Relaxed structures: Pa-3 PtAs2(100) on Fm-3m LiF(100)

2 cells of PtAs2(100) on 9 of LiF(100), with [01-1] along [011]; the film is strained by −0.8% and −0.8% in the plane and +0.7% along its normal. The learned potential PET-MAD placed the film on the substrate, for up to three pairs of terminations. DFT then relaxed up to 6 Å on each side of the interface, with the rest of the substrate held and the rest of the film rigid, and the same atoms of each slab alone.

The interface (64 As, 81 F, 81 Li and 32 Pt atoms), relaxed in r2SCAN+rVV10:
258
Lattice="8.4139 0 0 0 8.4139 0 0 0 56" pbc="T T F"
F 1.407 1.402 7.383
F 4.212 1.402 7.383
F 7.016 1.402 7.383
F 1.407 4.207 7.383
F 4.212 4.207 7.383
F 7.016 4.207 7.383
F 1.407 7.011 7.383
F 4.212 7.011 7.383
F 7.016 7.011 7.383
Li 0.002 2.803 7.466
Li 2.806 2.803 7.466
Li 5.611 2.803 7.466
Li 0.002 5.607 7.466
Li 2.806 5.607 7.466
Li 5.611 5.607 7.466
Li 0.002 8.412 7.466
Li 2.806 8.412 7.466
Li 5.611 8.412 7.466
F 0.003 -0.001 9.41
F 2.807 -0.001 9.41
F 5.612 -0.001 9.41
Li 1.407 1.404 9.399
Li 4.211 1.404 9.399
Li 7.016 1.404 9.399
F 0.003 2.804 9.41
F 2.807 2.804 9.41
F 5.612 2.804 9.41
Li 1.407 4.209 9.399
Li 4.211 4.209 9.399
Li 7.016 4.209 9.399
F 0.003 5.609 9.41
F 2.807 5.609 9.41
F 5.612 5.609 9.41
Li 1.407 7.013 9.399
Li 4.211 7.013 9.399
Li 7.016 7.013 9.399
Li 0 0 11.399
Li 2.805 0 11.399
Li 5.609 0 11.399
F 1.402 1.402 11.399
F 4.207 1.402 11.399
F 7.012 1.402 11.399
Li 0 2.805 11.399
Li 2.805 2.805 11.399
Li 5.609 2.805 11.399
F 1.402 4.207 11.399
F 4.207 4.207 11.399
F 7.012 4.207 11.399
Li 0 5.609 11.399
Li 2.805 5.609 11.399
Li 5.609 5.609 11.399
F 1.402 7.012 11.399
F 4.207 7.012 11.399
F 7.012 7.012 11.399
F 0 0 13.382
F 2.805 0 13.382
F 5.609 0 13.382
Li 1.402 1.402 13.382
Li 4.207 1.402 13.382
Li 7.012 1.402 13.382
F 0 2.805 13.382
F 2.805 2.805 13.382
F 5.609 2.805 13.382
Li 1.402 4.207 13.382
Li 4.207 4.207 13.382
Li 7.012 4.207 13.382
F 0 5.609 13.382
F 2.805 5.609 13.382
F 5.609 5.609 13.382
Li 1.402 7.012 13.382
Li 4.207 7.012 13.382
Li 7.012 7.012 13.382
Li 0 0 15.365
Li 2.805 0 15.365
Li 5.609 0 15.365
F 1.402 1.402 15.365
F 4.207 1.402 15.365
F 7.012 1.402 15.365
Li 0 2.805 15.365
Li 2.805 2.805 15.365
Li 5.609 2.805 15.365
F 1.402 4.207 15.365
F 4.207 4.207 15.365
F 7.012 4.207 15.365
Li 0 5.609 15.365
Li 2.805 5.609 15.365
Li 5.609 5.609 15.365
F 1.402 7.012 15.365
F 4.207 7.012 15.365
F 7.012 7.012 15.365
F 0 0 17.349
F 2.805 0 17.349
F 5.609 0 17.349
Li 1.402 1.402 17.349
Li 4.207 1.402 17.349
Li 7.012 1.402 17.349
F 0 2.805 17.349
F 2.805 2.805 17.349
F 5.609 2.805 17.349
Li 1.402 4.207 17.349
Li 4.207 4.207 17.349
Li 7.012 4.207 17.349
F 0 5.609 17.349
F 2.805 5.609 17.349
F 5.609 5.609 17.349
Li 1.402 7.012 17.349
Li 4.207 7.012 17.349
Li 7.012 7.012 17.349
F 1.405 1.402 19.334
F 4.205 1.402 19.331
F 7.014 1.403 19.33
Li 0.004 2.807 19.331
Li 2.804 2.806 19.333
Li 5.609 2.809 19.329
F 1.404 4.21 19.336
F 4.205 4.21 19.334
F 7.014 4.21 19.334
Li 0.002 5.609 19.334
Li 2.804 5.61 19.335
Li 5.608 5.609 19.333
F 1.404 7.009 19.337
F 4.204 7.009 19.335
F 7.013 7.01 19.333
Li 0.004 8.412 19.331
Li 2.803 8.412 19.334
Li 5.608 8.411 19.328
Li 1.406 1.401 21.328
Li 4.209 1.401 21.311
Li 7.015 1.405 21.303
F 0.007 2.809 21.31
F 2.804 2.804 21.318
F 5.612 2.815 21.298
Li 1.405 4.208 21.333
Li 4.205 4.209 21.328
Li 7.014 4.211 21.326
F 0 5.609 21.328
F 2.806 5.611 21.335
F 5.607 5.61 21.322
Li 1.403 7.008 21.337
Li 4.204 7.011 21.332
Li 7.011 7.013 21.319
F 0.009 8.413 21.312
F 2.802 8.408 21.324
F 5.607 8.408 21.297
Li 5.61 0.007 23.24
Li 5.615 2.808 23.238
Li 0 0.005 23.262
Li 2.809 -0.001 23.286
F 4.231 1.393 23.267
F 7.02 1.419 23.254
Li 0.004 2.804 23.261
Li 2.813 2.796 23.274
F 1.395 4.189 23.326
F 4.221 4.199 23.327
F 7.007 4.205 23.346
Li 2.808 5.606 23.308
Li 5.607 5.612 23.276
Li 8.409 5.605 23.291
F 6.994 7.033 23.299
F 1.404 1.397 23.354
F 1.395 7.016 23.352
F 4.21 7.017 23.362
As 6.692 1.028 26.29
As 3.552 2.124 26.273
As 2.485 5.258 26.257
As 7.786 6.326 26.272
Pt 0.322 0.022 27.087
Pt 4.58 0.085 27.088
Pt 4.518 4.232 27.091
Pt 0.378 4.289 27.091
As 1.48 2.152 27.539
As 6.661 3.128 27.533
As 5.689 6.36 27.532
As 2.454 7.329 27.535
As 7.641 0.189 29.226
As 4.416 1.17 29.229
As 3.437 4.396 29.229
As 0.209 5.379 29.229
Pt 2.314 2.274 29.911
Pt 6.54 2.289 29.909
Pt 2.334 6.496 29.908
Pt 6.524 6.481 29.91
As 1.197 0.178 30.618
As 0.219 3.41 30.62
As 5.406 4.386 30.619
As 4.427 7.616 30.62
As 6.529 1.325 32.214
As 3.282 2.292 32.216
As 2.322 5.532 32.214
As 7.489 6.499 32.216
Pt 0.214 0.185 32.928
Pt 4.419 0.184 32.928
Pt 0.212 4.391 32.928
Pt 4.421 4.392 32.928
As 1.355 2.283 33.638
As 6.517 3.247 33.639
As 5.562 6.49 33.638
As 2.31 7.454 33.639
As 7.662 0.18 35.233
As 4.415 1.149 35.233
As 3.454 4.387 35.233
As 0.208 5.356 35.233
Pt 2.315 2.287 35.946
Pt 6.526 2.289 35.947
Pt 2.319 6.496 35.947
Pt 6.522 6.494 35.946
As 1.174 0.189 36.657
As 0.22 3.433 36.66
As 5.381 4.396 36.657
As 4.427 7.64 36.66
As 6.529 1.325 38.251
As 3.282 2.292 38.253
As 2.322 5.532 38.251
As 7.489 6.499 38.253
Pt 0.214 0.185 38.965
Pt 4.419 0.184 38.966
Pt 0.212 4.391 38.966
Pt 4.421 4.392 38.965
As 1.355 2.283 39.675
As 6.517 3.247 39.676
As 5.562 6.49 39.675
As 2.31 7.454 39.676
As 7.662 0.18 41.27
As 4.415 1.149 41.271
As 3.454 4.387 41.27
As 0.208 5.356 41.271
Pt 2.315 2.287 41.983
Pt 6.526 2.289 41.984
Pt 2.319 6.496 41.984
Pt 6.522 6.494 41.983
As 1.174 0.189 42.694
As 0.22 3.433 42.697
As 5.381 4.396 42.694
As 4.427 7.64 42.697
As 6.517 1.309 44.292
As 3.299 2.298 44.295
As 2.31 5.516 44.292
As 7.506 6.505 44.295
Pt 0.197 0.194 44.996
Pt 4.415 0.206 44.998
Pt 0.208 4.413 44.998
Pt 4.404 4.401 44.996
As 1.325 2.302 45.66
As 6.514 3.281 45.659
As 5.532 6.509 45.66
As 2.307 7.488 45.659
As 7.667 0.171 47.399
As 4.436 1.147 47.404
As 3.46 4.378 47.399
As 0.229 5.354 47.404
Pt 2.28 2.244 47.874
Pt 6.568 2.326 47.874
Pt 2.361 6.533 47.874
Pt 6.487 6.451 47.874
As 1.306 0.157 48.683
As 0.243 3.299 48.681
As 5.513 4.364 48.683
As 4.45 7.505 48.681

The strained slab of Pa-3 PtAs2(100) alone (64 As and 32 Pt atoms), relaxed in r2SCAN+rVV10:
96
Lattice="8.4139 0 0 0 8.4139 0 0 0 35.84" pbc="T T F"
As 6.746 1.006 6.703
As 3.609 2.077 6.704
As 2.539 5.213 6.703
As 7.816 6.284 6.704
Pt 4.637 0.049 7.547
Pt 4.567 4.186 7.546
Pt 0.43 4.256 7.547
Pt 0.36 8.393 7.546
As 1.537 2.111 7.997
As 6.712 3.079 7.996
As 5.744 6.318 7.997
As 2.505 7.286 7.996
As 7.711 0.134 9.69
As 4.482 1.112 9.691
As 3.504 4.341 9.69
As 0.275 5.319 9.691
Pt 2.385 2.216 10.371
Pt 6.607 2.231 10.37
Pt 2.4 6.438 10.37
Pt 6.592 6.423 10.371
As 1.266 0.12 11.081
As 0.289 3.35 11.082
As 5.473 4.327 11.081
As 4.496 7.557 11.082
As 6.604 1.258 12.678
As 3.356 2.225 12.68
As 2.397 5.465 12.678
As 7.563 6.432 12.68
Pt 0.289 0.118 13.393
Pt 4.494 0.117 13.393
Pt 0.287 4.324 13.393
Pt 4.496 4.325 13.393
As 1.429 2.216 14.103
As 6.592 3.18 14.104
As 5.636 6.423 14.103
As 2.385 7.387 14.104
As 7.736 0.113 15.698
As 4.489 1.082 15.698
As 3.529 4.32 15.698
As 0.282 5.289 15.698
Pt 2.389 2.22 16.411
Pt 6.601 2.222 16.411
Pt 2.394 6.429 16.411
Pt 6.596 6.427 16.411
As 1.249 0.122 17.121
As 0.294 3.366 17.125
As 5.456 4.329 17.121
As 4.501 7.573 17.125
As 6.604 1.258 18.716
As 3.356 2.225 18.718
As 2.397 5.465 18.716
As 7.563 6.432 18.718
Pt 0.289 0.118 19.43
Pt 4.494 0.117 19.43
Pt 0.287 4.324 19.43
Pt 4.496 4.325 19.43
As 1.429 2.216 20.14
As 6.592 3.18 20.141
As 5.636 6.423 20.14
As 2.385 7.387 20.141
As 7.736 0.113 21.735
As 4.489 1.082 21.735
As 3.529 4.32 21.735
As 0.282 5.289 21.735
Pt 2.389 2.22 22.448
Pt 6.601 2.222 22.449
Pt 2.394 6.429 22.449
Pt 6.596 6.427 22.448
As 1.249 0.122 23.159
As 0.294 3.366 23.162
As 5.456 4.329 23.159
As 4.501 7.573 23.162
As 6.592 1.242 24.757
As 3.373 2.231 24.759
As 2.385 5.449 24.757
As 7.58 6.438 24.759
Pt 0.271 0.127 25.46
Pt 4.49 0.139 25.462
Pt 0.283 4.346 25.462
Pt 4.478 4.334 25.46
As 1.4 2.235 26.125
As 6.588 3.214 26.124
As 5.607 6.442 26.125
As 2.381 7.421 26.124
As 7.742 0.104 27.863
As 4.511 1.08 27.869
As 3.535 4.311 27.863
As 0.304 5.287 27.869
Pt 2.355 2.177 28.339
Pt 6.643 2.26 28.339
Pt 6.562 6.384 28.339
Pt 2.436 6.466 28.339
As 1.381 0.09 29.148
As 0.317 3.232 29.146
As 5.588 4.297 29.148
As 4.524 7.439 29.146
